Relaxed structures from a DFT study of Sb on Hf's site in HfZrO4 (P-1)

They can include metastable forms and reference structures, such as a clean host or a free molecule. Learned potentials proposed many of the starting structures, and made any amorphous part.

A periodic cell (Hf11O48SbZr12, charge +1), relaxed in r2SCAN:
72
Lattice="-6.0065 5.1987 -5.2178 -6.0416 -5.2094 -5.2139 -3.3502 0.0228 10.493" pbc="T T T"
O -8.546 -0.863 -7.038
Zr -10.287 0.219 -6.704
Hf -7.386 -2.372 -6.317
Hf -7.352 2.798 -6.301
O -9.071 1.725 -6.011
O -10.923 -1.285 -5.306
O -11.393 1.272 -5.071
O -6.252 1.253 -5.112
O -6.209 -3.882 -5.036
O -8.114 -1.724 -4.431
O -8.097 3.456 -4.403
Hf -9.832 -2.815 -4.104
Hf -9.813 2.384 -4.12
Zr -12.05 -0.227 -3.667
Zr -6.93 -0.22 -3.696
O -8.645 0.871 -3.403
O -5.304 -1.46 -2.78
O -10.456 -1.355 -2.688
O -5.322 3.825 -2.712
O -5.855 -3.874 -2.454
O -5.812 1.321 -2.478
O -10.948 1.358 -2.459
O -7.595 -0.869 -1.779
O -2.509 -0.891 -1.802
O -7.627 4.322 -1.769
O -12.765 -0.865 -1.744
Zr -14.498 0.201 -1.467
Zr -9.356 0.219 -1.481
Zr -4.218 0.222 -1.498
Hf -6.48 -2.413 -1.054
Hf -6.451 2.806 -1.061
O -8.2 -3.46 -0.758
O -8.174 1.741 -0.773
O -3.023 1.723 -0.792
O -10.027 -1.264 -0.063
O -4.906 -1.279 -0.118
O -10.498 1.29 0.146
O -5.349 1.286 0.137
O -7.22 -1.735 0.843
O -7.208 3.475 0.833
O -12.363 -1.712 0.857
Hf -8.937 -2.802 1.14
Hf -8.924 2.399 1.123
Zr -11.163 -0.196 1.547
Zr -6.022 -0.216 1.534
Zr -0.903 -0.234 1.548
O -7.751 0.89 1.833
O -2.617 0.891 1.822
O -12.946 0.951 1.833
O -7.769 -4.311 1.859
O -9.591 -1.335 2.544
O -4.434 -1.348 2.511
O -9.548 3.867 2.541
O -10.086 -3.845 2.812
O -10.064 1.372 2.765
O -4.928 1.364 2.763
O -6.74 -0.869 3.459
Zr -8.455 0.245 3.735
Zr -3.347 0.237 3.737
Hf -5.544 -2.373 4.142
Hf -5.553 2.827 4.18
O -7.302 -3.431 4.492
O -7.28 1.761 4.461
O -4.042 -1.264 5.146
O -9.083 -1.303 5.173
O -9.138 3.951 5.162
O -4.471 1.302 5.39
O -6.347 -1.739 6.074
Sb -8.026 -2.767 6.29
Hf -8.033 2.401 6.357
Zr -5.131 -0.189 6.795
O -6.86 0.894 7.071

A periodic cell (Hf11O48SbZr12, charge -1), relaxed in r2SCAN:
72
Lattice="-6.0065 5.1987 -5.2178 -6.0416 -5.2094 -5.2139 -3.3502 0.0228 10.493" pbc="T T T"
O -8.528 -0.894 -7.009
Zr -10.264 0.211 -6.714
Hf -7.363 -2.403 -6.303
Hf -7.333 2.818 -6.297
O -9.059 1.749 -6.021
O -10.933 -1.28 -5.314
O -6.397 -4.032 -5.235
O -6.253 1.308 -5.096
O -11.359 1.285 -5.043
O -8.111 -1.766 -4.391
O -8.072 3.468 -4.41
Hf -9.83 -2.822 -4.124
Hf -9.791 2.392 -4.116
Zr -12.047 -0.223 -3.674
Zr -6.915 -0.231 -3.687
O -8.635 0.875 -3.408
O -10.472 -1.362 -2.708
O -5.302 3.841 -2.719
O -5.413 -1.241 -2.571
O -10.937 1.356 -2.472
O -5.823 1.383 -2.491
O -5.933 -3.958 -2.34
O -12.77 -0.876 -1.755
O -7.71 -0.921 -1.776
O -2.497 -0.869 -1.797
O -7.642 4.294 -1.791
Zr -14.519 0.223 -1.488
Zr -9.364 0.212 -1.492
Zr -4.249 0.212 -1.504
Hf -6.457 -2.389 -1.061
Hf -6.452 2.819 -1.082
O -8.2 -3.453 -0.778
O -8.17 1.738 -0.782
O -3.081 1.782 -0.822
O -10.032 -1.286 -0.09
O -4.874 -1.279 -0.054
O -10.482 1.276 0.147
O -5.377 1.273 0.131
O -7.212 -1.74 0.837
O -7.196 3.461 0.832
O -12.327 -1.766 0.856
Hf -8.941 -2.805 1.106
Hf -8.921 2.397 1.111
Zr -6.021 -0.217 1.547
Zr -0.858 -0.196 1.514
Zr -11.139 -0.236 1.567
O -7.78 -4.333 1.806
O -7.754 0.879 1.808
O -2.629 0.869 1.789
O -12.867 0.8 1.864
O -4.427 -1.353 2.523
O -9.557 -1.348 2.516
O -9.544 3.864 2.538
O -10.08 -3.816 2.718
O -4.931 1.36 2.742
O -10.056 1.38 2.768
O -6.738 -0.871 3.471
Zr -3.321 0.237 3.713
Zr -8.483 0.252 3.739
Hf -5.512 -2.37 4.13
Hf -5.563 2.822 4.158
O -7.249 -3.477 4.39
O -7.278 1.753 4.448
O -3.938 -1.26 5.119
O -9.24 -1.159 5.09
O -9.076 3.92 5.157
O -4.475 1.288 5.345
O -6.162 -1.748 6.036
Sb -7.914 -2.783 6.306
Hf -8.033 2.407 6.363
Zr -5.104 -0.173 6.781
O -6.878 0.857 7.039

A periodic cell (Hf11O48SbZr12, atomic moments summing to 0.9 μB), relaxed in r2SCAN:
72
Lattice="-6.0065 5.1987 -5.2178 -6.0416 -5.2094 -5.2139 -3.3502 0.0228 10.493" pbc="T T T"
O -8.528 -0.88 -7.015
Zr -10.271 0.211 -6.703
Hf -7.368 -2.394 -6.301
Hf -7.339 2.805 -6.292
O -9.062 1.733 -6.012
O -10.924 -1.286 -5.304
O -6.296 -3.964 -5.14
O -6.249 1.273 -5.098
O -11.37 1.275 -5.049
O -8.106 -1.748 -4.404
O -8.08 3.459 -4.401
Hf -9.826 -2.823 -4.11
Hf -9.796 2.384 -4.112
Zr -12.045 -0.227 -3.665
Zr -6.914 -0.233 -3.684
O -8.635 0.87 -3.398
O -10.459 -1.36 -2.693
O -5.348 -1.345 -2.666
O -5.308 3.828 -2.709
O -5.816 1.349 -2.476
O -10.938 1.353 -2.456
O -5.896 -3.927 -2.386
O -7.645 -0.893 -1.767
O -2.497 -0.88 -1.794
O -7.634 4.3 -1.777
O -12.762 -0.871 -1.741
Zr -14.507 0.207 -1.469
Zr -9.355 0.212 -1.479
Zr -4.234 0.211 -1.496
Hf -6.461 -2.404 -1.053
Hf -6.449 2.809 -1.063
O -8.193 -3.462 -0.762
O -8.169 1.734 -0.77
O -3.048 1.748 -0.805
O -10.025 -1.277 -0.071
O -4.886 -1.281 -0.077
O -5.359 1.276 0.14
O -10.488 1.281 0.154
O -7.211 -1.74 0.846
O -7.198 3.467 0.84
O -12.339 -1.746 0.866
Hf -8.933 -2.808 1.127
Hf -8.918 2.394 1.122
Zr -6.018 -0.219 1.546
Zr -0.874 -0.217 1.535
Zr -11.148 -0.22 1.564
O -7.77 -4.325 1.843
O -12.903 0.86 1.85
O -7.75 0.881 1.827
O -2.619 0.876 1.811
O -4.426 -1.354 2.523
O -9.569 -1.345 2.536
O -9.543 3.864 2.545
O -10.081 -3.835 2.766
O -10.056 1.372 2.773
O -4.924 1.359 2.759
O -6.734 -0.871 3.469
Zr -8.466 0.244 3.745
Zr -3.327 0.235 3.731
Hf -5.522 -2.37 4.14
Hf -5.554 2.821 4.176
O -7.274 -3.449 4.45
O -7.276 1.752 4.459
O -3.988 -1.265 5.14
O -9.143 -1.24 5.142
O -9.102 3.927 5.166
O -4.469 1.291 5.373
O -6.258 -1.742 6.057
Sb -7.966 -2.777 6.292
Hf -8.028 2.399 6.365
Zr -5.115 -0.182 6.792
O -6.867 0.869 7.061

A periodic cell (Hf11O48SbZr12, charge +1), relaxed in r2SCAN:
72
Lattice="-6.0065 5.1987 -5.2178 -6.0416 -5.2094 -5.2139 -3.3502 0.0228 10.493" pbc="T T T"
O -8.573 -0.859 -7.073
Zr -10.314 0.234 -6.715
Hf -7.405 -2.353 -6.342
Hf -7.364 2.81 -6.315
O -9.079 1.728 -6.025
O -10.941 -1.274 -5.325
O -11.396 1.288 -5.068
O -6.262 1.268 -5.127
O -6.202 -3.85 -5.037
O -8.131 -1.704 -4.466
O -8.112 3.476 -4.43
Hf -9.844 -2.808 -4.123
Hf -9.816 2.395 -4.138
Zr -12.064 -0.218 -3.687
Zr -6.947 -0.213 -3.715
O -8.647 0.883 -3.417
O -5.321 -1.507 -2.82
O -10.466 -1.348 -2.708
O -5.336 3.814 -2.727
O -5.82 1.306 -2.494
O -10.948 1.363 -2.474
O -5.928 -3.941 -2.397
O -12.776 -0.855 -1.766
O -7.604 -0.873 -1.807
O -2.526 -0.894 -1.835
O -7.664 4.301 -1.796
Zr -14.506 0.208 -1.486
Zr -9.364 0.223 -1.498
Zr -4.222 0.229 -1.514
Hf -6.496 -2.425 -1.075
Hf -6.466 2.809 -1.082
O -8.227 -3.45 -0.769
O -8.183 1.736 -0.786
O -3.027 1.723 -0.808
O -10.043 -1.252 -0.082
O -4.922 -1.272 -0.148
O -10.515 1.306 0.127
O -5.355 1.297 0.119
O -12.383 -1.69 0.83
O -7.235 -1.729 0.82
O -7.219 3.481 0.81
Hf -8.952 -2.789 1.126
Hf -8.938 2.409 1.102
Zr -11.184 -0.18 1.526
Zr -6.038 -0.208 1.507
Zr -0.901 -0.216 1.543
O -7.787 -4.308 1.833
O -7.763 0.901 1.808
O -2.623 0.908 1.806
O -12.986 0.983 1.816
O -9.614 -1.319 2.521
O -4.448 -1.336 2.484
O -9.558 3.878 2.524
O -10.077 1.384 2.746
O -4.94 1.372 2.742
O -10.096 -3.835 2.802
O -6.753 -0.86 3.427
Zr -3.355 0.247 3.714
Zr -8.465 0.262 3.707
Hf -5.537 -2.355 4.106
Hf -5.563 2.836 4.16
O -7.3 -3.417 4.446
O -7.291 1.77 4.44
O -9.091 -1.279 5.139
O -4.041 -1.251 5.123
O -9.149 3.972 5.145
O -4.49 1.316 5.376
O -6.345 -1.706 6.026
Sb -8.007 -2.731 6.222
Hf -8.044 2.406 6.338
Zr -5.132 -0.174 6.777
O -6.867 0.907 7.055

A periodic cell (Hf23O96SbZr24, charge +1), relaxed in r2SCAN:
144
Lattice="4.2063 -10.4216 -5.2528 -4.2767 -10.3946 5.2606 -6.9153 -0.0147 -10.4522" pbc="T T T"
Zr -3.615 -10.669 -14.157
O -2.536 -9.111 -12.938
O -4.337 -11.317 -12.258
O -4.266 -6.093 -12.269
Zr -0.952 -10.203 -11.976
Hf -3.157 -12.824 -11.552
Hf -3.152 -7.645 -11.549
O -4.876 -13.9 -11.266
O -4.872 -8.696 -11.265
O -6.677 -16.951 -10.551
O -6.725 -11.72 -10.569
O -1.598 -11.705 -10.58
O -6.698 -6.502 -10.574
O -6.705 -1.278 -10.571
O -2.056 -9.15 -10.342
O -3.942 -17.378 -9.66
O -3.914 -12.177 -9.651
O -3.894 -6.97 -9.654
Sb -5.618 -18.407 -9.44
Hf -5.632 -13.249 -9.37
Hf -5.613 -8.043 -9.373
Hf -0.48 -8.038 -9.386
Hf -5.597 -2.829 -9.371
Zr -2.701 -5.444 -8.957
Zr -7.88 -15.848 -8.929
Zr -2.719 -15.833 -8.93
Zr -7.847 -10.655 -8.935
Zr -2.72 -10.655 -8.939
Zr -7.823 -5.439 -8.938
O -4.461 -14.763 -8.66
O -4.453 -9.559 -8.662
O 0.69 -9.545 -8.675
O -4.427 -4.337 -8.668
O -6.252 -17.09 -8.015
O -6.271 -11.795 -7.951
O -1.131 -11.787 -7.966
O -6.234 -6.575 -7.959
O -1.119 -6.573 -7.981
O -6.231 -1.378 -7.951
O -6.76 -14.3 -7.718
O -1.642 -14.278 -7.738
O -6.755 -9.068 -7.721
O -1.619 -9.068 -7.732
O -6.732 -3.865 -7.719
O 1.691 -11.308 -7.053
O -3.452 -16.508 -7.029
O -8.567 -11.293 -7.008
O -3.437 -11.302 -7.021
O -8.543 -6.098 -7.017
O -3.42 -6.087 -7.03
Zr -0.037 -10.204 -6.761
Zr -5.167 -15.4 -6.733
Zr -5.161 -10.203 -6.742
Zr -5.141 -4.984 -6.745
Hf -2.285 -18.019 -6.312
Hf -7.395 -12.817 -6.301
Hf -2.265 -12.813 -6.316
Hf -7.34 -7.597 -6.336
Hf -2.254 -7.604 -6.324
O -4.008 -19.093 -6.02
O -9.12 -13.877 -6.014
O -3.989 -13.892 -6.029
O -9.1 -8.657 -5.987
O -3.979 -8.675 -6.035
O 1.181 -8.699 -6.045
O -3.959 -3.46 -6.043
O -5.858 -16.9 -5.351
O -0.68 -6.495 -5.358
O -0.712 -16.904 -5.346
O -5.838 -11.69 -5.329
O -0.699 -11.701 -5.35
O -5.842 -6.487 -5.328
O -6.311 -14.335 -5.1
O -1.178 -14.345 -5.124
O -6.296 -9.132 -5.106
O -1.154 -9.137 -5.122
O -6.27 -3.929 -5.103
O -1.152 -3.931 -5.129
O 2.138 -6.951 -4.459
O -3.041 -17.356 -4.419
O -3.024 -12.156 -4.422
O 2.111 -12.165 -4.438
O -8.166 -12.13 -4.413
O -3.006 -6.948 -4.426
O -2.994 -1.731 -4.44
Hf 0.39 -13.233 -4.153
Hf 0.41 -8.031 -4.153
Hf -4.744 -13.227 -4.127
Hf -4.718 -8.025 -4.129
Hf -4.701 -2.819 -4.134
Zr -1.843 -15.838 -3.714
Zr -6.959 -10.624 -3.706
Zr -1.828 -10.639 -3.713
Zr -1.806 -5.434 -3.716
O -3.575 -14.74 -3.425
O 1.568 -14.747 -3.446
O -8.745 -9.464 -3.419
O -3.556 -9.536 -3.425
O 1.58 -9.539 -3.44
O -3.535 -4.33 -3.43
O -0.259 -16.977 -2.727
O -5.389 -11.755 -2.726
O -0.244 -11.771 -2.738
O -5.352 -6.565 -2.717
O -0.211 -6.567 -2.741
O -0.757 -19.476 -2.464
O -0.74 -14.262 -2.506
O -5.882 -14.247 -2.482
O -5.866 -9.053 -2.482
O -0.729 -9.058 -2.504
O -0.701 -3.856 -2.505
O -2.566 -16.487 -1.789
O -7.701 -11.261 -1.805
O -2.55 -11.29 -1.792
O -2.523 -6.084 -1.796
Zr -4.306 -15.384 -1.507
Zr 0.859 -15.392 -1.545
Zr -4.275 -10.184 -1.504
Zr 0.844 -10.201 -1.526
Zr -4.254 -4.988 -1.508
Zr 0.881 -4.99 -1.53
Hf -1.416 -17.994 -1.096
Hf -6.521 -12.778 -1.076
Hf -1.383 -12.806 -1.09
Hf -1.359 -7.597 -1.089
Hf -1.348 -2.396 -1.088
O -3.101 -13.876 -0.795
O -3.079 -8.67 -0.792
O -3.062 -3.468 -0.799
O -4.944 -11.684 -0.101
O -0.285 -14.365 0.105
O -5.397 -9.124 0.148
O -0.272 -9.14 0.112
O -0.244 -3.925 0.108
O -0.234 -19.49 0.188
O -2.132 -12.152 0.814
O -2.107 -6.942 0.812
Hf -3.857 -13.22 1.098
Hf -3.825 -8.014 1.107
Zr -6.07 -10.624 1.547
O -2.679 -14.737 1.808
O -2.656 -9.525 1.824
O -4.477 -11.758 2.52
Zr -3.379 -10.206 3.721

A periodic cell (Hf23O96SbZr24, charge -1), relaxed in r2SCAN:
144
Lattice="4.2063 -10.4216 -5.2528 -4.2767 -10.3946 5.2606 -6.9153 -0.0147 -10.4522" pbc="T T T"
Zr -3.579 -10.627 -14.177
O -2.599 -9.187 -12.822
O -4.357 -11.338 -12.262
O -4.395 -6.141 -12.259
Zr -0.93 -10.21 -11.978
Hf -3.16 -12.812 -11.554
Hf -3.136 -7.609 -11.549
O -4.871 -13.889 -11.253
O -4.875 -8.684 -11.252
O -6.719 -11.687 -10.556
O -1.583 -11.705 -10.576
O -6.712 -6.496 -10.555
O -6.652 -1.322 -10.562
O -2.027 -9.14 -10.305
O -3.9 -12.162 -9.644
O -3.889 -6.957 -9.648
Sb -5.496 -18.428 -9.414
Hf -5.63 -13.231 -9.353
Hf -5.607 -8.035 -9.374
Hf -0.471 -8.03 -9.372
Hf -5.588 -2.829 -9.365
Zr -7.869 -15.847 -8.907
Zr -2.699 -15.814 -8.932
Zr -7.847 -10.638 -8.921
Zr -2.702 -10.641 -8.937
Zr -7.831 -5.435 -8.921
Zr -2.683 -5.445 -8.939
O -4.467 -14.768 -8.665
O 0.689 -9.556 -8.682
O -4.429 -9.542 -8.657
O -4.416 -4.346 -8.661
O -1.119 -11.776 -7.962
O -6.232 -6.566 -7.956
O -1.1 -6.576 -7.95
O -6.249 -11.751 -7.945
O -6.221 -1.385 -7.941
O -6.374 -16.842 -7.786
O -1.623 -14.258 -7.725
O -6.765 -14.219 -7.709
O -6.728 -9.058 -7.729
O -1.605 -9.064 -7.714
O -6.729 -3.863 -7.709
O -3.451 -16.491 -7.025
O -8.572 -11.294 -7.007
O -3.418 -11.283 -7.011
O 1.708 -11.287 -7.041
O -8.546 -6.087 -6.995
O -3.398 -6.084 -7.019
Zr -5.197 -15.403 -6.726
Zr -5.153 -10.195 -6.739
Zr -0.022 -10.192 -6.749
Zr -5.127 -4.976 -6.742
Hf -2.289 -18.007 -6.326
Hf -7.403 -12.792 -6.295
Hf -2.26 -12.802 -6.304
Hf -7.317 -7.582 -6.341
Hf -2.235 -7.601 -6.308
O -9.053 -8.693 -6.064
O 1.129 -8.649 -6.063
O -4.008 -19.075 -6.03
O -9.114 -13.882 -6.004
O -3.977 -13.862 -6.029
O -3.957 -8.67 -6.031
O -3.938 -3.469 -6.024
O -0.716 -16.896 -5.358
O -5.742 -6.472 -5.352
O -5.825 -16.898 -5.277
O -5.815 -11.698 -5.33
O -0.688 -11.689 -5.34
O -0.676 -6.482 -5.338
O -6.301 -14.342 -5.094
O -1.166 -14.337 -5.111
O -6.272 -9.141 -5.112
O -1.161 -9.137 -5.104
O -6.259 -3.918 -5.095
O -1.133 -3.93 -5.114
O -3.023 -17.359 -4.42
O -8.126 -12.173 -4.384
O -3.007 -12.152 -4.406
O 2.126 -12.147 -4.435
O -7.962 -6.966 -4.426
O -2.989 -6.953 -4.406
O 2.126 -6.963 -4.431
O -2.971 -1.749 -4.411
Hf -4.727 -13.23 -4.132
Hf 0.406 -13.216 -4.145
Hf -4.718 -8.018 -4.134
Hf 0.417 -8.024 -4.14
Hf -4.69 -2.808 -4.127
Zr -1.837 -15.841 -3.706
Zr -6.928 -10.65 -3.68
Zr -1.816 -10.63 -3.7
Zr -1.8 -5.426 -3.705
O 1.565 -14.737 -3.452
O -3.568 -14.739 -3.424
O -8.656 -9.619 -3.383
O -3.552 -9.537 -3.427
O 1.572 -9.549 -3.446
O -3.536 -4.332 -3.424
O -0.256 -16.965 -2.754
O -5.346 -11.771 -2.707
O -0.24 -11.769 -2.725
O -5.341 -6.55 -2.715
O -0.235 -6.564 -2.729
O -0.769 -19.445 -2.547
O -5.868 -14.255 -2.474
O -0.744 -14.252 -2.494
O -0.728 -9.053 -2.49
O -5.852 -9.046 -2.488
O -0.717 -3.839 -2.496
O -2.573 -16.489 -1.8
O -2.538 -11.272 -1.776
O -2.521 -6.068 -1.777
O -7.653 -11.292 -1.749
Zr -4.282 -15.39 -1.497
Zr 0.835 -15.37 -1.522
Zr -4.271 -10.179 -1.503
Zr 0.866 -10.187 -1.521
Zr -4.245 -4.974 -1.495
Zr 0.869 -4.984 -1.517
Hf -1.392 -18.003 -1.077
Hf -6.494 -12.793 -1.057
Hf -1.369 -12.793 -1.07
Hf -1.353 -7.591 -1.077
Hf -1.333 -2.378 -1.073
O -3.093 -13.865 -0.79
O -3.082 -8.654 -0.804
O -3.057 -3.449 -0.795
O 0.07 -16.777 -0.177
O -4.932 -11.677 -0.086
O -0.428 -19.637 -0.007
O -0.288 -14.285 0.137
O -5.405 -9.123 0.116
O -0.279 -9.124 0.123
O -0.252 -3.926 0.125
O -2.131 -12.136 0.821
O -2.112 -6.939 0.823
Hf -3.843 -13.216 1.113
Hf -3.837 -8.009 1.099
Zr -6.062 -10.611 1.544
O -2.684 -14.723 1.822
O -2.667 -9.53 1.799
O -4.479 -11.748 2.526
Zr -3.411 -10.179 3.716

A periodic cell (Hf23O96SbZr24, atomic moments summing to 0.9 μB), relaxed in r2SCAN:
144
Lattice="4.2063 -10.4216 -5.2528 -4.2767 -10.3946 5.2606 -6.9153 -0.0147 -10.4522" pbc="T T T"
Zr -3.594 -10.648 -14.168
O -2.571 -9.151 -12.878
O -4.346 -11.328 -12.258
O -4.326 -6.109 -12.26
Zr -0.938 -10.206 -11.978
Hf -3.16 -12.82 -11.551
Hf -3.142 -7.625 -11.548
O -4.876 -13.895 -11.26
O -4.875 -8.687 -11.259
O -6.745 -16.88 -10.582
O -6.723 -11.705 -10.559
O -1.591 -11.704 -10.577
O -6.705 -6.499 -10.564
O -6.675 -1.304 -10.567
O -2.04 -9.144 -10.323
O -3.907 -12.168 -9.645
O -3.891 -6.964 -9.647
Sb -5.563 -18.412 -9.434
Hf -5.63 -13.239 -9.361
Hf -5.609 -8.038 -9.372
Hf -0.476 -8.033 -9.376
Hf -5.591 -2.829 -9.365
Zr -7.87 -15.846 -8.916
Zr -2.709 -15.821 -8.928
Zr -7.848 -10.644 -8.924
Zr -2.71 -10.647 -8.935
Zr -7.827 -5.438 -8.927
Zr -2.693 -5.445 -8.944
O -4.463 -14.764 -8.662
O -4.442 -9.551 -8.657
O 0.69 -9.551 -8.678
O -4.422 -4.343 -8.661
O -1.124 -11.78 -7.962
O -6.232 -6.571 -7.953
O -1.109 -6.574 -7.962
O -6.305 -16.955 -7.899
O -6.262 -11.772 -7.947
O -6.225 -1.382 -7.943
O -6.764 -14.258 -7.71
O -1.631 -14.268 -7.729
O -6.744 -9.061 -7.721
O -1.612 -9.065 -7.721
O -6.73 -3.865 -7.713
O -3.45 -16.497 -7.025
O -8.568 -11.287 -7.001
O -3.429 -11.291 -7.013
O 1.702 -11.295 -7.044
O -8.542 -6.093 -7.005
O -3.41 -6.086 -7.02
Zr -0.03 -10.198 -6.754
Zr -5.185 -15.403 -6.729
Zr -5.158 -10.199 -6.737
Zr -5.135 -4.98 -6.74
Hf -2.288 -18.013 -6.316
Hf -7.399 -12.802 -6.295
Hf -2.263 -12.807 -6.309
Hf -7.328 -7.588 -6.338
Hf -2.245 -7.602 -6.313
O 1.157 -8.673 -6.055
O -4.009 -19.08 -6.024
O -9.119 -13.876 -6.008
O -3.984 -13.878 -6.029
O -9.081 -8.667 -6.024
O -3.97 -8.672 -6.031
O -3.948 -3.463 -6.031
O -5.841 -16.897 -5.311
O -0.714 -16.9 -5.35
O -5.825 -11.693 -5.327
O -0.694 -11.695 -5.343
O -5.8 -6.481 -5.337
O -0.676 -6.489 -5.346
O -6.307 -14.339 -5.095
O -1.172 -14.341 -5.116
O -6.288 -9.132 -5.106
O -1.156 -9.137 -5.111
O -6.266 -3.924 -5.095
O -1.141 -3.931 -5.12
O -3.031 -17.357 -4.416
O -8.143 -12.154 -4.393
O -3.015 -12.154 -4.412
O 2.118 -12.159 -4.434
O -8.063 -6.951 -4.421
O -2.998 -6.951 -4.412
O 2.138 -6.958 -4.443
O -2.981 -1.742 -4.423
Hf -4.736 -13.229 -4.129
Hf 0.398 -13.225 -4.147
Hf -4.718 -8.022 -4.129
Hf 0.416 -8.027 -4.146
Hf -4.697 -2.812 -4.129
Zr -1.839 -15.839 -3.708
Zr -6.945 -10.635 -3.691
Zr -1.821 -10.634 -3.704
Zr -1.802 -5.43 -3.709
O -3.571 -14.741 -3.423
O 1.565 -14.745 -3.448
O -8.696 -9.55 -3.404
O -3.554 -9.536 -3.424
O 1.576 -9.545 -3.443
O -3.536 -4.333 -3.425
O -0.256 -16.972 -2.738
O -5.366 -11.763 -2.715
O -0.242 -11.77 -2.73
O -5.348 -6.558 -2.713
O -0.221 -6.566 -2.733
O -0.764 -19.462 -2.511
O -5.874 -14.252 -2.476
O -0.74 -14.258 -2.497
O -0.727 -9.055 -2.496
O -5.858 -9.049 -2.482
O -0.71 -3.848 -2.499
O -2.564 -16.487 -1.79
O -7.673 -11.276 -1.774
O -2.543 -11.281 -1.782
O -2.521 -6.077 -1.785
Zr -4.292 -15.388 -1.499
Zr 0.846 -15.384 -1.529
Zr -4.272 -10.182 -1.503
Zr 0.857 -10.194 -1.522
Zr -4.249 -4.982 -1.499
Zr 0.875 -4.985 -1.522
Hf -1.397 -18.003 -1.085
Hf -6.506 -12.786 -1.065
Hf -1.376 -12.799 -1.079
Hf -1.356 -7.595 -1.082
Hf -1.339 -2.388 -1.078
O -3.097 -13.87 -0.791
O -3.08 -8.663 -0.796
O -3.06 -3.459 -0.796
O -4.937 -11.68 -0.092
O -0.323 -19.566 0.081
O -0.285 -14.327 0.122
O -5.4 -9.123 0.132
O -0.274 -9.132 0.119
O -0.248 -3.927 0.119
O -2.129 -12.144 0.822
O -2.107 -6.941 0.819
Hf -3.849 -13.219 1.108
Hf -3.83 -8.011 1.103
Zr -6.066 -10.618 1.545
O -2.682 -14.73 1.817
O -2.662 -9.525 1.814
O -4.479 -11.752 2.525
Zr -3.399 -10.194 3.719
